Relaxed structures from a DFT study of Zr(CH3NCH2)(N(CH3)2) adsorbed on Si-terminated ZrSi2(021) (axes c < a < b)

They can include metastable forms and reference structures, such as a clean host or a free molecule. Learned potentials proposed many of the starting structures, and made any amorphous part.

A slab (C4H11N2Si36Zr19), relaxed in rev-vdW-DF2 with the first 30 atoms held:
72
Lattice="9.9472 0 0 -3.7619 9.2084 0 0 0 27.5" pbc="T T F"
Si 2.498 0.55 6
Si 4.559 3.619 6
Si 6.621 6.689 6
Si 7.399 1.712 6.352
Si -0.487 4.781 6.352
Si 1.575 7.851 6.352
Zr 9.669 0.187 7.045
Zr 1.783 3.256 7.045
Zr 3.845 6.326 7.045
Zr 4.782 1.242 7.301
Zr 6.844 4.311 7.301
Zr -1.041 7.381 7.301
Si -0.833 2.787 7.993
Si 1.229 5.856 7.993
Si 3.291 8.926 7.993
Si 2.007 0.879 8.345
Si 4.068 3.949 8.345
Si 6.13 7.018 8.345
Si 5.917 2.707 9.291
Si -1.969 5.777 9.291
Si 0.093 8.846 9.291
Si 8.756 0.8 9.642
Si 0.871 3.869 9.642
Si 2.932 6.939 9.642
Zr 3.141 2.345 10.335
Zr 5.202 5.414 10.335
Zr -2.683 8.484 10.335
Zr 6.14 0.33 10.591
Zr 8.202 3.4 10.591
Zr 0.316 6.469 10.591
Si 0.518 1.886 11.279
Si 2.568 4.962 11.271
Si 4.642 8.033 11.3
Si -2.462 6.131 11.63
Si 5.424 3.021 11.651
Si -0.413 9.187 11.651
Si 7.286 1.763 12.615
Si -0.651 4.9 12.585
Si 1.412 7.965 12.591
Si 2.265 2.975 12.978
Si 4.273 5.989 12.963
Si -3.587 9.083 12.984
Zr 6.615 4.489 13.537
Zr 4.555 1.392 13.628
Zr -1.267 7.533 13.62
Zr -0.39 2.531 13.808
Zr 1.642 5.567 13.858
Zr 3.723 8.576 13.952
Si 6.028 6.949 14.42
Si 1.977 1.074 14.484
Si 3.871 4.098 14.546
Si 6.785 2.236 14.932
Si -0.914 5.028 14.926
Si 1.148 8.101 14.922
H -0.743 1.856 15.962
Zr -3.537 8.973 15.972
N 8.022 0.049 16.121
C 8.107 1.499 16.156
H 7.948 1.929 17.166
H 3.539 7.597 17.2
C 3.583 8.691 17.295
H 2.546 9.068 17.36
H 2.732 0.327 17.618
N -2.666 8.197 17.651
H 5.86 6.647 17.868
H -0.608 7.852 18.036
H -2.403 6.16 18.175
C -1.376 8.64 18.16
H 4.113 8.956 18.231
C 6.815 6.984 18.303
H -1.437 8.893 19.237
H 6.664 7.142 19.389

A slab (C4H11N2Si36Zr19), relaxed in rev-vdW-DF2 with the first 30 atoms held:
72
Lattice="9.9472 0 0 -3.7619 9.2084 0 0 0 27.5" pbc="T T F"
Si 2.498 0.55 6
Si 4.559 3.619 6
Si 6.621 6.689 6
Si 7.399 1.712 6.352
Si -0.487 4.781 6.352
Si 1.575 7.851 6.352
Zr 9.669 0.187 7.045
Zr 1.783 3.256 7.045
Zr 3.845 6.326 7.045
Zr 4.782 1.242 7.301
Zr 6.844 4.311 7.301
Zr -1.041 7.381 7.301
Si -0.833 2.787 7.993
Si 1.229 5.856 7.993
Si 3.291 8.926 7.993
Si 2.007 0.879 8.345
Si 4.068 3.949 8.345
Si 6.13 7.018 8.345
Si 5.917 2.707 9.291
Si -1.969 5.777 9.291
Si 0.093 8.846 9.291
Si 8.756 0.8 9.642
Si 0.871 3.869 9.642
Si 2.932 6.939 9.642
Zr 3.141 2.345 10.335
Zr 5.202 5.414 10.335
Zr -2.683 8.484 10.335
Zr 6.14 0.33 10.591
Zr 8.202 3.4 10.591
Zr 0.316 6.469 10.591
Si 0.514 1.876 11.251
Si 2.566 4.951 11.273
Si 4.632 8.025 11.291
Si -2.469 6.109 11.641
Si -0.407 9.199 11.649
Si 5.416 3.03 11.658
Si 7.264 1.785 12.582
Si -0.66 4.924 12.593
Si 1.394 7.967 12.605
Si 2.297 2.962 13
Si 4.293 5.957 13.007
Si -3.576 9.121 12.991
Zr 6.644 4.402 13.613
Zr -1.266 7.567 13.622
Zr 4.594 1.397 13.663
Zr -0.37 2.553 13.758
Zr 1.657 5.549 13.846
Zr 3.698 8.574 13.854
Si 6.094 6.976 14.39
Si 1.916 1.011 14.501
Si 3.89 4.054 14.561
Si -0.866 5.048 14.941
Si 1.126 8.098 14.943
Si 7.108 1.948 14.952
H 3.604 7.138 15.697
Zr 9.692 0.323 15.949
N 5.687 7.314 16.164
C 4.337 7.836 16.164
H 7.227 6.296 17.186
H 3.959 8.069 17.177
H 5.618 5.509 17.276
C 6.146 6.477 17.281
H 1.487 0.053 17.676
N -0.22 1.32 17.713
H 8.199 2.736 17.886
H 5.942 6.991 18.235
C 0.994 0.814 18.333
C -0.856 2.399 18.433
H 1.753 1.607 18.48
H -0.173 3.264 18.544
H 0.801 0.312 19.302
H 8.781 2.081 19.448

A slab (C4H11N2Si36Zr19), relaxed in rev-vdW-DF2 with the first 30 atoms held:
72
Lattice="9.9472 0 0 -3.7619 9.2084 0 0 0 27.5" pbc="T T F"
Si 2.498 0.55 6
Si 4.559 3.619 6
Si 6.621 6.689 6
Si 7.399 1.712 6.352
Si -0.487 4.781 6.352
Si 1.575 7.851 6.352
Zr 9.669 0.187 7.045
Zr 1.783 3.256 7.045
Zr 3.845 6.326 7.045
Zr 4.782 1.242 7.301
Zr 6.844 4.311 7.301
Zr -1.041 7.381 7.301
Si -0.833 2.787 7.993
Si 1.229 5.856 7.993
Si 3.291 8.926 7.993
Si 2.007 0.879 8.345
Si 4.068 3.949 8.345
Si 6.13 7.018 8.345
Si 5.917 2.707 9.291
Si -1.969 5.777 9.291
Si 0.093 8.846 9.291
Si 8.756 0.8 9.642
Si 0.871 3.869 9.642
Si 2.932 6.939 9.642
Zr 3.141 2.345 10.335
Zr 5.202 5.414 10.335
Zr -2.683 8.484 10.335
Zr 6.14 0.33 10.591
Zr 8.202 3.4 10.591
Zr 0.316 6.469 10.591
Si 0.508 1.886 11.291
Si 2.576 4.946 11.251
Si 4.628 8.021 11.273
Si 5.417 3.06 11.649
Si -0.407 9.179 11.641
Si -2.47 6.1 11.658
Si 7.217 1.828 12.605
Si -0.622 4.855 12.582
Si 1.402 7.994 12.594
Si 2.247 2.982 12.991
Si 4.359 6.032 13
Si -3.592 9.027 13.006
Zr 4.558 1.428 13.622
Zr -1.241 7.472 13.613
Zr 6.655 4.466 13.663
Zr 1.692 5.622 13.758
Zr 3.718 8.619 13.846
Zr -0.426 2.435 13.854
Si 1.97 0.837 14.39
Si 3.978 4.08 14.501
Si 5.952 7.123 14.561
Si 6.949 1.959 14.943
Si 1.196 8.117 14.941
Si -0.777 5.018 14.952
H 9.426 1 15.696
Zr 1.808 3.391 15.949
N 1.562 1.174 16.164
C 0.213 1.698 16.164
H 3.101 0.154 17.187
H -0.165 1.931 17.177
C 2.02 0.336 17.28
H -2.27 8.576 17.274
H 3.55 3.11 17.671
N 1.849 4.385 17.715
H 0.33 5.809 17.892
H 1.815 0.849 18.235
C 3.062 3.872 18.331
C 1.22 5.466 18.437
H 3.825 4.66 18.478
H 1.909 6.326 18.549
H 2.869 3.369 19.299
H 0.91 5.148 19.452

A slab (C4H11N2Si36Zr19), relaxed in rev-vdW-DF2 with the first 30 atoms held:
72
Lattice="9.9472 0 0 -3.7619 9.2084 0 0 0 27.5" pbc="T T F"
Si 2.498 0.55 6
Si 4.559 3.619 6
Si 6.621 6.689 6
Si 7.399 1.712 6.352
Si -0.487 4.781 6.352
Si 1.575 7.851 6.352
Zr 9.669 0.187 7.045
Zr 1.783 3.256 7.045
Zr 3.845 6.326 7.045
Zr 4.782 1.242 7.301
Zr 6.844 4.311 7.301
Zr -1.041 7.381 7.301
Si -0.833 2.787 7.993
Si 1.229 5.856 7.993
Si 3.291 8.926 7.993
Si 2.007 0.879 8.345
Si 4.068 3.949 8.345
Si 6.13 7.018 8.345
Si 5.917 2.707 9.291
Si -1.969 5.777 9.291
Si 0.093 8.846 9.291
Si 8.756 0.8 9.642
Si 0.871 3.869 9.642
Si 2.932 6.939 9.642
Zr 3.141 2.345 10.335
Zr 5.202 5.414 10.335
Zr -2.683 8.484 10.335
Zr 6.14 0.33 10.591
Zr 8.202 3.4 10.591
Zr 0.316 6.469 10.591
Si 4.641 8.018 11.247
Si 0.501 1.875 11.275
Si 2.56 4.96 11.289
Si 5.42 3.042 11.63
Si -2.463 6.127 11.649
Si -0.414 9.17 11.663
Si 7.23 1.864 12.588
Si -0.658 4.891 12.595
Si 1.438 7.93 12.587
Si 2.235 2.897 13.009
Si 4.303 6.039 13.032
Si -3.522 9.085 13.025
Zr 4.587 1.355 13.598
Zr 6.629 4.481 13.605
Zr -1.231 7.527 13.675
Zr 3.757 8.71 13.748
Zr -0.393 2.476 13.849
Zr 1.628 5.522 13.906
Si 4.008 3.941 14.338
Si 6.008 7.108 14.539
Si 1.832 0.981 14.565
Si 7.01 1.981 14.933
Si -0.931 5.004 14.929
Si 1.279 8.155 14.949
N 2.308 5.203 16.082
Zr 3.803 6.792 16.112
C 3.407 4.255 16.151
H 3.123 3.303 16.637
H 4.259 4.628 16.832
H 0.762 6.063 17.237
C 1.517 5.269 17.317
H 5.892 8.501 17.291
H 0.993 4.31 17.48
H 8.724 0.766 17.649
N 3.813 8.19 17.591
C 5.055 8.898 17.889
H 6.295 0.594 18.066
H 1.759 8.198 18.084
H 2.157 5.458 18.205
C 2.688 8.736 18.326
H 5.318 8.797 18.96
H 2.855 8.672 19.419

A slab (C4H11N2Si36Zr19), relaxed in rev-vdW-DF2 with the first 30 atoms held:
72
Lattice="9.9472 0 0 -3.7619 9.2084 0 0 0 27.5" pbc="T T F"
Si 2.498 0.55 6
Si 4.559 3.619 6
Si 6.621 6.689 6
Si 7.399 1.712 6.352
Si -0.487 4.781 6.352
Si 1.575 7.851 6.352
Zr 9.669 0.187 7.045
Zr 1.783 3.256 7.045
Zr 3.845 6.326 7.045
Zr 4.782 1.242 7.301
Zr 6.844 4.311 7.301
Zr -1.041 7.381 7.301
Si -0.833 2.787 7.993
Si 1.229 5.856 7.993
Si 3.291 8.926 7.993
Si 2.007 0.879 8.345
Si 4.068 3.949 8.345
Si 6.13 7.018 8.345
Si 5.917 2.707 9.291
Si -1.969 5.777 9.291
Si 0.093 8.846 9.291
Si 8.756 0.8 9.642
Si 0.871 3.869 9.642
Si 2.932 6.939 9.642
Zr 3.141 2.345 10.335
Zr 5.202 5.414 10.335
Zr -2.683 8.484 10.335
Zr 6.14 0.33 10.591
Zr 8.202 3.4 10.591
Zr 0.316 6.469 10.591
Si 2.579 4.949 11.247
Si 0.498 1.891 11.289
Si 4.625 8.014 11.275
Si 5.423 3.058 11.649
Si -0.404 9.181 11.63
Si -2.476 6.1 11.663
Si 7.228 1.821 12.596
Si -0.624 4.861 12.587
Si 1.406 8.003 12.588
Si 2.241 2.97 13.032
Si 4.363 6.015 13.025
Si -3.589 9.037 13.009
Zr 4.567 1.412 13.605
Zr -1.237 7.494 13.598
Zr 6.654 4.457 13.675
Zr 1.695 5.641 13.748
Zr 3.73 8.615 13.849
Zr -0.434 2.453 13.906
Si 1.946 0.872 14.338
Si 3.946 4.039 14.539
Si 5.955 7.12 14.565
Si 6.954 1.934 14.929
Si -0.784 5.085 14.949
Si 1.186 8.12 14.933
N 0.245 2.134 16.082
Zr 1.741 3.723 16.112
C 1.345 1.187 16.152
H 1.061 0.234 16.637
H 2.197 1.559 16.833
H 8.647 2.996 17.237
C -0.545 2.201 17.317
H 3.83 5.43 17.297
H 8.878 1.242 17.482
N 1.749 5.124 17.588
H 2.9 6.906 17.648
C 2.991 5.83 17.891
H -0.307 5.136 18.073
H 0.471 6.739 18.058
H 0.096 2.392 18.205
C 0.622 5.672 18.319
H 3.249 5.73 18.963
H 0.784 5.608 19.412
